Relaxed structures from a DFT study of an O vacancy near the interface of amorphous Al2O3 on amorphous InGaZn4O7

They can include metastable forms and reference structures, such as a clean host or a free molecule. Learned potentials proposed many of the starting structures, and made any amorphous part.

A periodic cell (Al52Ga11In11O154Zn44, charge +1, net moment 1 μB), relaxed in r2SCAN:
272
Lattice="11 0 0 0 11 0 0 0 25.5228" pbc="T T T"
Al 3.649 1.342 0.019
Zn 3.532 4.327 0.067
O 5.475 3.793 0.171
O 8.611 7.746 0.195
Zn 0.59 1.332 0.257
Al 10.701 4.539 0.339
Zn 2.236 6.978 0.44
Zn 5.117 8.622 0.428
Ga 6.659 0.479 0.525
Zn 10.532 7.859 0.561
O 7.054 9.716 0.568
In 7.604 5.805 0.717
O 3.23 8.835 0.808
Zn 8.612 2.31 1.413
O 2.996 5.566 1.427
O 6.029 7.192 1.443
O 3.925 1.893 1.666
O 10.415 1.553 1.817
O 6.869 1.372 2.107
O 7.739 3.973 2.062
O 10.861 4.44 2.122
O 0.901 7.58 2.1
In 7.761 8.445 2.151
In 5.679 3.19 2.289
Zn 4.465 6.502 2.38
O 8.69 6.574 2.544
Zn 1.355 5.648 2.586
Zn 2.379 8.911 2.666
Zn 10.711 10.893 2.783
Ga 3.042 0.971 3.028
O 9.559 9.343 2.973
O 1.669 10.695 2.988
Zn 0.315 2.763 3.187
O 4.876 4.877 3.331
In 8.928 4.809 3.644
Zn 10.531 7.695 3.559
O 3.814 7.907 3.605
O 6.974 9.61 3.66
O 4.416 10.98 3.74
Zn 6.337 0.619 3.828
O 2.156 2.449 3.781
O 5.436 2.491 4.401
O 1.943 5.493 4.444
Zn 5.238 9.02 4.415
Ga 8.671 10.053 4.62
O 10.185 3.381 4.713
In 3.407 3.865 4.68
O 10.296 0.203 4.772
Zn 5.731 5.821 4.821
O 0.973 8.443 4.824
O 9.936 6.369 5.015
Zn 2.625 7.304 5.067
Zn 1.065 10.403 5.173
O 7.681 0.488 5.344
O 7.55 5.054 5.262
O 6.377 7.454 5.544
Zn 4.341 0.692 5.594
In 0.357 4.874 5.743
Zn 9.444 1.624 5.901
Ga 8.155 6.916 5.877
O 8.941 8.721 5.87
O 2.49 0.372 6.086
O 4.652 4.718 6.077
In 6.452 3.317 6.158
O 4.993 9.852 6.169
O 1.847 3.632 6.634
In 10.821 8.076 6.591
O 3.297 7.78 6.797
Zn 1.494 1.707 6.946
Zn 6.606 10.874 6.863
O 5.417 1.547 7.028
O 8.211 2.534 7.136
Zn 5.361 8.214 7.192
Zn 2.949 9.711 7.271
O 0.605 6.262 7.389
O 0.879 9.614 7.444
O 10.719 1.53 7.585
O 8.693 6.908 7.708
Zn 4.665 5.185 7.946
O 6.238 4.108 8.215
Zn 2.368 6.9 8.2
O 6.656 9.686 8.374
Zn 4.209 1.311 8.512
Zn 9.716 2.948 8.494
Ga 1.942 3.909 8.484
O 5.545 6.835 8.521
Zn 6.998 2.385 8.71
Zn 0.09 10.886 8.663
Zn 7.259 5.739 8.756
Zn 10.235 5.82 8.811
O 2.553 2.22 8.925
O 3.8 10.443 8.883
In 8.3 8.612 8.985
O 3.095 5.183 9.098
O 8.772 4.596 9.276
O 0.344 4.064 9.362
O 9.458 10.233 9.533
O 5.675 1.536 9.877
O 2.437 7.774 9.855
Zn 5.645 10.374 10.008
O 8.59 2.17 10.107
O 10.477 7.209 10.147
O 7.494 7.219 10.338
O 1.025 0.07 10.385
Zn 5.492 7.427 10.363
In 2.781 9.747 10.615
Ga 8.614 0.423 10.669
In 2.097 1.807 10.947
Ga 8.343 3.866 10.957
Ga 1.073 7.417 11
Zn 3.503 5.299 11.066
O 4.736 9.011 11.173
Ga 5.415 2.611 11.316
Zn 0.243 4.454 11.29
O 7.162 10.515 11.251
O 6.591 4.056 11.433
Zn 9.011 7.031 11.484
O 3.745 3.391 11.644
O 3.494 0.492 11.705
O 9.462 5.089 11.845
Zn 10.876 10.043 11.827
O 1.576 5.779 11.901
O 4.874 6.35 11.918
O 0.646 2.73 12.137
O 1.341 8.873 12.067
O 9.588 0.43 12.264
O 9.389 8.673 12.523
Zn 6.378 5.591 12.802
Zn 4.398 8.262 12.912
Zn 7.815 9.817 12.855
O 5.685 1.673 12.994
Ga 10.14 2.015 13.075
O 8.498 2.913 13.11
Al 4.167 0.609 13.312
Zn 4.184 3.463 13.718
Al 1.789 5.983 13.671
Zn 9.114 4.949 13.773
O 7.873 6.509 13.845
O 2.986 7.216 13.858
Ga 6.99 2.476 14.053
Zn 1.566 2.64 14.109
Zn 9.799 7.768 14.091
O 4.423 10.082 14.058
O 3.272 1.794 14.214
O 10.66 3.981 14.297
O 6.096 4.165 14.299
O 2.603 4.5 14.342
O 0.156 1.263 14.396
O 0.323 6.66 14.454
O 5.408 7.768 14.732
O 7.236 9.624 14.669
Al 7.22 7.674 15.272
Al 3.813 7.128 15.351
O 7.367 1.498 15.611
Al 5.04 9.462 15.581
O 9.031 7.931 15.914
Al 7.728 10.764 15.933
Al 10.571 0.951 15.985
Al 10.716 3.814 16.006
O 9.513 10.552 15.984
Al 5.975 4.671 16.063
O 4.593 3.255 16.19
Al 2.957 4.322 16.204
O 4.416 5.679 16.206
Al 0.45 6.637 16.218
O 1.429 3.257 16.332
O 2.126 6.101 16.377
O 6.963 6.269 16.444
O 3.562 8.555 16.443
O 9.713 2.462 16.505
O 10.2 5.402 16.707
O 5.215 10.979 16.661
O 7.523 3.973 16.818
O 6.393 8.76 16.82
O 0.554 8.302 16.914
Al 9.94 9.085 16.897
Al 4.818 1.725 17.06
O 0.725 0.621 17.176
Al 7.928 2.275 17.31
Al 8.476 5.367 17.475
Al 1.62 2.001 17.629
Al 2.204 8.697 17.647
O 7.649 10.958 17.751
O 3.284 1.493 17.947
Al 3.519 6.105 17.85
Al 6.446 7.363 18.006
O 6.182 2.25 18.143
O 3.093 4.436 18.105
Al 6.063 10.173 18.125
O 5.103 6.359 18.612
O 9.574 9.389 18.611
O 7.844 6.532 18.715
O 2.554 7.293 18.665
O 8.991 1.824 18.805
O 2.282 10.023 18.766
O 1.011 2.878 19.02
O 9.188 4.44 18.993
Al 9.002 0.078 19.206
O 5.943 8.725 19.177
Al 3.367 0.316 19.29
Al 10.216 3.025 19.301
O 5.117 0.103 19.416
Al 5.797 2.967 19.699
Al 2.546 4.073 19.779
O 1.153 5.331 20.041
Al 10.01 8.361 19.995
O 6.543 4.535 20.08
O 4.003 2.941 20.188
Al 8.304 5.493 20.173
O 0.737 8.408 20.159
O 10.677 0.267 20.279
Al 5.301 5.763 20.27
Al 1.979 7.024 20.361
Al 1.153 10.13 20.4
O 9.585 6.772 20.493
O 7.803 10.848 20.511
O 3.629 5.459 20.68
Al 5.034 8.525 20.676
O 2.444 0.336 20.797
Al 6.159 0.268 20.97
O 3.308 8.276 21.035
O 10.466 3.069 21.065
O 6.048 2.013 21.165
O 5.889 7.066 21.287
Al 0.492 4.5 21.445
O 9.356 9.051 21.476
Al 10.779 1.415 21.721
O 5.346 9.878 21.709
Al 4.451 2.526 21.901
O 2.102 3.801 21.929
O 8.336 5.514 22.018
O 1.833 6.606 22.154
Al 9.06 7.281 22.173
Al 8.474 10.44 22.179
O 0.896 10.066 22.388
O 9.261 1.091 22.524
Al 3.28 5.287 22.536
Al 2.373 0.261 22.597
O 4.036 1.042 22.733
O 4.741 4.03 22.817
Al 2.987 8.01 22.811
O 1.134 1.603 22.901
O 6.877 0.257 22.953
O 10.731 4.878 22.99
O 7.671 7.844 23.08
O 4.221 6.764 23.205
Al 6.005 7.155 23.176
O 10.467 7.517 23.265
O 7.547 3.332 23.408
Al 8.907 4.582 23.377
Al 5.091 10.473 23.425
Al 7.921 1.613 23.549
Al 10.696 9.281 23.517
O 3.259 9.792 23.498
Al 1.662 3.227 23.731
Al 0.81 6.346 23.695
O 9.027 9.896 23.837
Al 6.04 4.155 24.055
O 2.26 5.022 24.06
O 5.767 8.812 24.126
O 6.562 5.806 24.264
O 1.938 7.835 24.262
Al 7.763 8.856 24.572
O 3.074 2.696 24.655
O 5.069 0.373 25.08
O 0.424 3.132 25.069
O 9.077 4.688 25.149
Al 2.151 9.554 25.063
O 0.333 9.51 25.192
O 8.038 1.425 25.268
O 0.349 6.12 25.444
O 2.197 0.322 25.452

A periodic cell (Al52Ga11In11O154Zn44), relaxed in r2SCAN:
272
Lattice="11 0 0 0 11 0 0 0 25.5228" pbc="T T T"
Al 3.638 1.329 0.035
Zn 3.537 4.334 0.096
O 5.476 3.8 0.17
O 8.592 7.744 0.193
Zn 0.573 1.311 0.28
Al 10.683 4.537 0.349
Zn 2.216 6.97 0.44
Zn 5.1 8.618 0.419
Ga 6.638 0.471 0.525
Zn 10.509 7.859 0.575
O 7.026 9.705 0.572
In 7.574 5.789 0.718
O 3.215 8.83 0.803
Zn 8.599 2.293 1.431
O 2.983 5.572 1.445
O 6.008 7.188 1.436
O 3.93 1.87 1.678
O 10.398 1.536 1.829
O 6.856 1.359 2.107
O 7.721 3.957 2.063
O 10.849 4.44 2.128
O 0.89 7.578 2.094
In 7.748 8.433 2.16
In 5.665 3.179 2.305
Zn 4.457 6.498 2.398
O 8.663 6.555 2.529
Zn 1.345 5.644 2.608
Zn 2.37 8.902 2.677
Zn 10.709 10.884 2.814
Ga 3.039 0.962 3.047
O 9.552 9.327 2.991
O 1.668 10.689 2.984
Zn 0.314 2.759 3.19
O 4.864 4.868 3.346
In 8.924 4.798 3.639
Zn 10.539 7.69 3.568
O 3.804 7.901 3.621
O 6.976 9.596 3.678
O 4.425 10.961 3.735
Zn 6.351 0.6 3.827
O 2.154 2.448 3.783
O 5.42 2.472 4.421
Zn 5.223 9.029 4.416
O 1.923 5.493 4.467
Ga 8.677 10.035 4.65
O 10.173 3.366 4.711
In 3.39 3.872 4.715
O 10.298 0.184 4.795
Zn 5.728 5.818 4.829
O 0.983 8.437 4.822
O 9.927 6.378 5.015
Zn 2.625 7.288 5.093
Zn 1.068 10.399 5.212
O 7.691 0.49 5.343
O 7.547 5.044 5.257
O 6.384 7.451 5.547
Zn 4.372 0.74 5.574
In 0.333 4.865 5.782
Zn 9.446 1.662 5.873
Ga 8.16 6.894 5.888
O 8.932 8.721 5.935
O 2.519 0.404 6.064
O 4.664 4.722 6.102
In 6.459 3.325 6.169
O 4.987 9.854 6.181
In 10.838 8.062 6.594
O 1.886 3.667 6.652
O 3.305 7.769 6.828
Zn 1.533 1.748 6.929
Zn 6.617 10.874 6.86
O 5.453 1.548 7.036
O 8.227 2.558 7.143
Zn 5.373 8.189 7.18
Zn 3.012 9.734 7.213
O 0.609 6.269 7.44
O 0.914 9.632 7.387
O 10.736 1.584 7.553
O 8.688 6.831 7.721
Zn 4.663 5.187 7.978
O 6.237 4.104 8.243
Zn 2.377 6.901 8.244
O 6.706 9.697 8.373
Zn 4.241 1.331 8.507
Zn 9.724 2.988 8.5
Ga 1.967 3.935 8.511
O 5.57 6.833 8.527
Zn 0.083 10.929 8.531
Zn 7.02 2.402 8.726
Zn 7.282 5.691 8.802
O 2.578 2.225 8.901
Zn 10.249 5.81 8.88
In 8.305 8.552 8.949
O 3.847 10.447 8.853
O 3.112 5.198 9.175
O 0.38 4.061 9.415
O 8.793 4.574 9.385
O 9.5 10.187 9.553
O 5.699 1.519 9.885
O 2.399 7.773 9.921
Zn 5.641 10.331 9.977
O 8.602 2.149 10.097
O 1.08 0.036 10.248
O 10.5 7.205 10.228
O 7.51 7.202 10.356
Zn 5.514 7.368 10.38
In 2.795 9.742 10.539
Ga 8.513 0.41 10.607
In 2.135 1.79 10.911
Ga 8.405 3.807 11.091
Ga 1.111 7.284 11.088
O 4.703 8.961 11.136
Zn 3.471 5.225 11.211
Zn 10.718 9.925 11.236
Ga 5.436 2.581 11.329
O 7.116 10.486 11.254
Zn 0.288 4.423 11.359
O 6.624 4.005 11.493
O 3.748 3.304 11.64
Zn 8.977 7.004 11.564
O 3.473 0.428 11.703
O 9.52 5.087 11.904
O 4.887 6.315 11.954
O 0.658 2.645 12.116
O 1.591 5.731 12.071
O 1.191 8.874 12.091
O 9.581 0.297 12.156
O 9.366 8.679 12.481
Zn 6.41 5.536 12.83
Zn 4.291 8.162 12.826
Ga 10.175 1.823 12.941
Zn 7.921 9.869 12.855
O 5.703 1.652 13.033
O 8.604 2.8 13.021
Al 4.169 0.539 13.299
Zn 10.931 8.511 13.507
Zn 4.28 3.309 13.808
Zn 9.521 5.414 13.832
O 7.869 6.442 13.817
O 2.925 7.172 13.927
Ga 7.093 2.501 14.013
Al 1.685 5.813 14.003
O 4.396 9.98 14.012
Zn 1.612 2.614 14.082
O 3.278 1.665 14.255
O 6.138 4.117 14.329
O 0.04 4.302 14.302
O 2.753 4.365 14.311
O 0.119 6.848 14.299
O 0.135 1.297 14.386
O 7.18 9.934 14.634
O 5.571 7.8 14.667
Al 7.41 7.459 15.245
Al 3.998 7.197 15.259
Al 5.515 9.571 15.291
O 7.454 1.613 15.637
Al 10.564 1.035 15.991
Al 10.867 3.928 15.997
O 1.654 5.833 16.017
O 9.039 7.882 15.997
O 9.526 10.597 15.956
Al 7.778 10.905 15.965
Al 5.92 4.624 16.078
O 4.333 5.68 16.11
Al 0.104 6.75 16.08
O 4.597 3.249 16.232
Al 2.909 4.344 16.18
O 1.492 3.153 16.311
O 9.782 2.599 16.46
O 6.896 6.235 16.453
O 10.033 5.411 16.641
O 5.306 10.993 16.556
O 3.48 8.066 16.702
O 6.442 8.78 16.784
O 7.448 3.986 16.896
O 0.49 8.336 16.863
Al 9.877 9.123 16.895
Al 4.834 1.698 17.05
O 0.666 0.609 17.206
Al 7.943 2.341 17.33
Al 8.425 5.347 17.5
Al 1.631 1.95 17.615
Al 3.549 6.327 17.735
Al 2.076 8.585 17.703
O 7.665 10.975 17.764
O 3.288 1.427 17.92
O 3.049 4.627 18.007
Al 6.449 7.39 17.98
Al 6.07 10.156 18.062
O 6.182 2.216 18.163
O 5.077 6.424 18.603
O 9.563 9.417 18.62
O 7.807 6.524 18.715
O 2.333 7.15 18.677
O 9.045 1.838 18.755
O 2.249 9.959 18.751
O 1.05 2.912 18.97
O 9.178 4.442 19.014
Al 9.004 0.102 19.207
O 5.968 8.739 19.161
Al 3.344 0.244 19.258
Al 10.253 3.051 19.281
O 5.094 0.066 19.357
Al 2.525 4.149 19.635
Al 5.75 2.987 19.678
Al 9.971 8.381 19.999
O 3.949 3.002 20.113
O 6.499 4.55 20.067
O 1.106 5.267 20.099
Al 8.276 5.5 20.178
Al 5.253 5.781 20.246
O 0.696 8.395 20.193
O 10.665 0.258 20.282
Al 1.925 6.97 20.39
Al 1.126 10.108 20.413
O 9.529 6.798 20.483
O 7.79 10.897 20.506
O 3.581 5.475 20.674
Al 5.027 8.532 20.65
O 2.432 0.308 20.776
Al 6.124 0.283 20.918
O 10.495 3.016 21.047
O 3.293 8.261 21.008
O 5.948 2.015 21.134
O 5.868 7.071 21.273
Al 0.528 4.401 21.497
O 9.317 9.066 21.481
Al 10.768 1.378 21.739
O 5.322 9.898 21.679
Al 4.337 2.559 21.857
O 2.138 3.754 22.024
O 8.332 5.505 22.019
O 1.818 6.593 22.173
Al 9.038 7.281 22.17
Al 8.435 10.452 22.181
O 0.865 10.072 22.384
O 9.241 1.091 22.535
Al 2.354 0.258 22.591
Al 3.267 5.277 22.554
O 3.989 1.065 22.719
O 4.723 4.035 22.8
Al 2.975 8.007 22.8
O 6.85 0.269 22.946
O 1.114 1.587 22.924
O 10.725 4.845 23
O 7.651 7.836 23.08
O 4.206 6.765 23.198
Al 5.986 7.152 23.166
O 10.45 7.512 23.252
O 7.53 3.328 23.399
Al 8.893 4.575 23.382
Al 5.075 10.488 23.404
Al 10.666 9.279 23.517
O 3.242 9.793 23.478
Al 7.898 1.612 23.558
Al 0.792 6.341 23.703
Al 1.665 3.216 23.784
O 8.995 9.895 23.838
Al 6.019 4.148 24.042
O 2.255 5.036 24.1
O 5.748 8.819 24.108
O 6.543 5.8 24.248
O 1.924 7.839 24.257
Al 7.738 8.849 24.574
O 3.076 2.699 24.694
O 5.054 0.373 25.065
O 0.416 3.122 25.099
O 9.061 4.68 25.149
Al 2.133 9.547 25.06
O 0.312 9.508 25.185
O 8.018 1.42 25.273
O 2.185 0.314 25.448
O 0.319 6.122 25.444

A periodic cell (Al52Ga11In11O154Zn44, charge +2), relaxed in HSE06:
272
Lattice="11 0 0 0 11 0 0 0 25.5228" pbc="T T T"
Al 3.656 1.342 0.006
Zn 3.554 4.339 0.045
Zn 0.598 1.35 0.2
O 5.498 3.816 0.164
O 8.616 7.759 0.186
Al 10.726 4.562 0.311
Zn 2.257 6.983 0.393
Zn 5.13 8.636 0.395
Ga 6.672 0.488 0.502
Zn 10.553 7.887 0.49
O 7.055 9.725 0.548
In 7.631 5.831 0.694
O 3.234 8.84 0.774
Zn 8.627 2.32 1.381
O 3.013 5.59 1.405
O 6.045 7.207 1.423
O 3.945 1.897 1.654
O 10.443 1.579 1.798
O 6.882 1.378 2.086
O 7.779 3.992 2.05
O 10.895 4.467 2.09
O 0.897 7.604 2.095
In 7.767 8.461 2.115
In 5.729 3.21 2.253
Zn 4.475 6.531 2.354
O 8.675 6.592 2.546
Zn 1.372 5.687 2.552
Zn 2.389 8.927 2.609
Zn 10.692 10.914 2.742
O 9.553 9.364 2.941
Ga 3.055 0.997 3.007
O 1.674 10.715 2.995
Zn 0.33 2.805 3.159
O 4.895 4.899 3.289
Zn 10.52 7.72 3.543
In 8.932 4.836 3.639
O 3.812 7.929 3.592
O 6.973 9.621 3.615
O 4.398 0.04 3.789
Zn 6.312 0.668 3.834
O 2.183 2.472 3.778
O 5.529 2.561 4.339
O 1.965 5.497 4.423
Zn 5.287 8.986 4.405
In 3.449 3.892 4.591
Ga 8.647 10.05 4.579
O 10.27 0.209 4.744
O 10.213 3.444 4.678
Zn 5.755 5.781 4.814
O 0.949 8.448 4.847
O 9.951 6.365 5.004
Zn 2.623 7.34 5.051
Zn 1.054 10.408 5.058
O 7.668 0.462 5.344
O 7.572 5.054 5.266
O 6.364 7.428 5.531
Zn 4.235 0.549 5.666
In 0.385 4.892 5.706
O 8.938 8.696 5.793
Ga 8.142 6.916 5.864
Zn 9.403 1.546 5.95
O 4.625 4.694 6.046
O 5.032 9.803 6.148
O 2.38 0.292 6.152
In 6.429 3.285 6.151
In 10.777 8.05 6.576
O 1.762 3.621 6.666
O 3.242 7.775 6.814
Zn 6.573 10.875 6.863
O 5.334 1.533 6.979
Zn 1.453 1.702 6.977
O 8.172 2.507 7.136
Zn 5.299 8.196 7.19
O 0.56 6.235 7.371
Zn 2.778 9.653 7.378
O 10.674 1.487 7.609
O 0.783 9.477 7.599
O 8.694 6.964 7.697
Zn 4.645 5.183 7.923
O 6.223 4.114 8.165
Zn 2.303 6.886 8.219
O 6.64 9.726 8.405
Zn 4.186 1.294 8.524
Zn 9.695 2.919 8.521
Ga 1.905 3.898 8.502
O 5.54 6.828 8.511
Zn 6.982 2.424 8.737
Zn 7.25 5.745 8.74
Zn 0.045 10.852 8.717
Zn 10.219 5.819 8.838
O 2.522 2.215 8.941
O 3.751 10.431 8.88
In 8.252 8.63 8.996
O 3.075 5.169 9.076
O 8.743 4.59 9.265
O 0.314 4.063 9.379
O 9.398 10.232 9.56
O 5.65 1.551 9.87
O 2.434 7.763 9.869
O 8.564 2.172 10.118
Zn 5.641 10.39 10.05
O 10.495 7.175 10.185
O 7.496 7.227 10.329
O 1.027 0.063 10.408
Zn 5.482 7.418 10.364
In 2.776 9.738 10.631
Ga 8.6 0.434 10.711
In 2.093 1.79 10.968
Ga 8.326 3.868 10.963
Ga 1.083 7.411 11.027
Zn 3.49 5.28 11.075
O 4.726 9.006 11.169
Ga 5.398 2.602 11.33
Zn 0.239 4.451 11.322
O 7.142 10.561 11.312
O 6.574 4.047 11.422
Zn 9.007 7.038 11.492
O 3.731 3.376 11.641
O 3.499 0.487 11.706
O 9.444 5.077 11.843
O 1.58 5.773 11.921
O 4.871 6.34 11.903
Zn 10.888 10.05 11.876
O 0.649 2.72 12.141
O 1.354 8.874 12.075
O 9.606 0.449 12.273
O 9.399 8.67 12.543
Zn 6.357 5.582 12.818
Zn 4.397 8.269 12.924
Zn 7.834 9.813 12.879
O 5.669 1.688 13.007
Ga 10.14 2.036 13.105
O 8.482 2.903 13.103
Al 4.165 0.602 13.317
Zn 4.182 3.438 13.75
Al 1.799 5.978 13.694
Zn 9.098 4.942 13.775
O 7.871 6.514 13.843
O 2.995 7.209 13.865
Ga 6.988 2.472 14.065
Zn 1.564 2.619 14.149
Zn 9.802 7.772 14.122
O 4.432 10.079 14.06
O 3.264 1.773 14.214
O 10.63 3.95 14.301
O 6.098 4.16 14.306
O 0.144 1.258 14.414
O 2.605 4.492 14.351
O 0.323 6.643 14.46
O 5.41 7.77 14.736
O 7.237 9.627 14.687
Al 7.219 7.677 15.283
Al 3.815 7.131 15.361
O 7.377 1.498 15.615
Al 5.051 9.462 15.583
O 9.028 7.935 15.928
Al 10.571 0.951 16.007
Al 10.713 3.81 16.011
O 9.516 10.551 16.002
Al 7.728 10.764 15.951
Al 5.979 4.673 16.068
O 4.595 3.253 16.188
Al 2.96 4.33 16.21
O 4.419 5.677 16.208
Al 0.455 6.634 16.224
O 1.429 3.263 16.332
O 2.135 6.109 16.37
O 6.961 6.268 16.442
O 3.565 8.557 16.445
O 9.717 2.463 16.523
O 10.202 5.399 16.703
O 5.23 10.982 16.66
O 7.53 3.976 16.815
O 6.395 8.76 16.823
O 0.552 8.299 16.916
Al 9.939 9.084 16.913
Al 4.828 1.728 17.067
O 0.734 0.634 17.186
Al 7.933 2.28 17.316
Al 8.481 5.364 17.479
Al 1.625 2.014 17.636
Al 2.205 8.695 17.645
Al 3.524 6.111 17.849
O 7.654 10.962 17.762
O 3.29 1.498 17.945
Al 6.449 7.362 18.005
O 6.188 2.262 18.142
O 3.094 4.444 18.1
Al 6.071 10.173 18.123
O 5.103 6.367 18.611
O 9.584 9.403 18.625
O 7.84 6.523 18.705
O 2.553 7.292 18.659
O 8.989 1.833 18.814
O 2.291 10.023 18.76
O 1.015 2.895 19.019
O 9.2 4.452 19.002
Al 9.01 0.089 19.21
O 5.955 8.727 19.174
Al 3.378 0.313 19.274
Al 10.221 3.03 19.304
O 5.126 0.105 19.406
Al 5.806 2.979 19.697
Al 2.558 4.085 19.774
O 1.165 5.334 20.049
Al 10.031 8.401 20.016
O 6.549 4.545 20.083
O 4.018 2.962 20.184
Al 8.306 5.509 20.168
O 0.755 8.417 20.159
O 10.69 0.276 20.269
Al 5.308 5.772 20.264
Al 1.994 7.027 20.356
Al 1.171 10.142 20.385
O 9.547 6.828 20.483
O 7.816 10.836 20.517
O 3.637 5.469 20.675
Al 5.05 8.533 20.669
O 2.457 0.352 20.777
Al 6.169 0.275 20.955
O 3.327 8.28 21.024
O 10.483 3.065 21.066
O 6.054 2.018 21.155
O 5.899 7.072 21.281
Al 0.514 4.486 21.441
O 9.431 9.09 21.527
Al 10.798 1.409 21.716
O 5.356 9.891 21.698
Al 4.46 2.538 21.891
O 2.124 3.803 21.93
O 8.368 5.519 22.012
O 1.854 6.612 22.145
Al 9.071 7.283 22.172
Al 8.479 10.456 22.185
O 0.916 10.092 22.363
O 9.277 1.099 22.522
Al 3.294 5.297 22.525
Al 2.389 0.274 22.572
O 4.044 1.056 22.726
O 4.756 4.035 22.819
Al 3.009 8.016 22.792
O 6.885 0.275 22.946
O 1.15 1.61 22.899
O 10.756 4.88 22.983
O 7.682 7.857 23.062
O 4.237 6.771 23.198
Al 6.019 7.165 23.159
O 10.476 7.515 23.259
O 7.57 3.347 23.408
Al 8.934 4.589 23.367
Al 10.686 9.292 23.446
Al 5.1 10.491 23.407
Al 7.932 1.626 23.533
O 3.27 9.808 23.481
Al 1.681 3.239 23.717
Al 0.828 6.355 23.67
O 9.024 9.911 23.843
Al 6.063 4.171 24.044
O 2.281 5.033 24.052
O 5.782 8.824 24.103
O 1.952 7.849 24.232
O 6.58 5.821 24.259
Al 7.764 8.867 24.554
O 3.073 2.701 24.663
O 0.433 3.151 25.046
Al 2.154 9.566 25.021
O 5.079 0.38 25.07
O 9.098 4.712 25.138
O 0.34 9.525 25.131
O 8.045 1.439 25.251
O 0.374 6.141 25.425
O 2.207 0.322 25.469
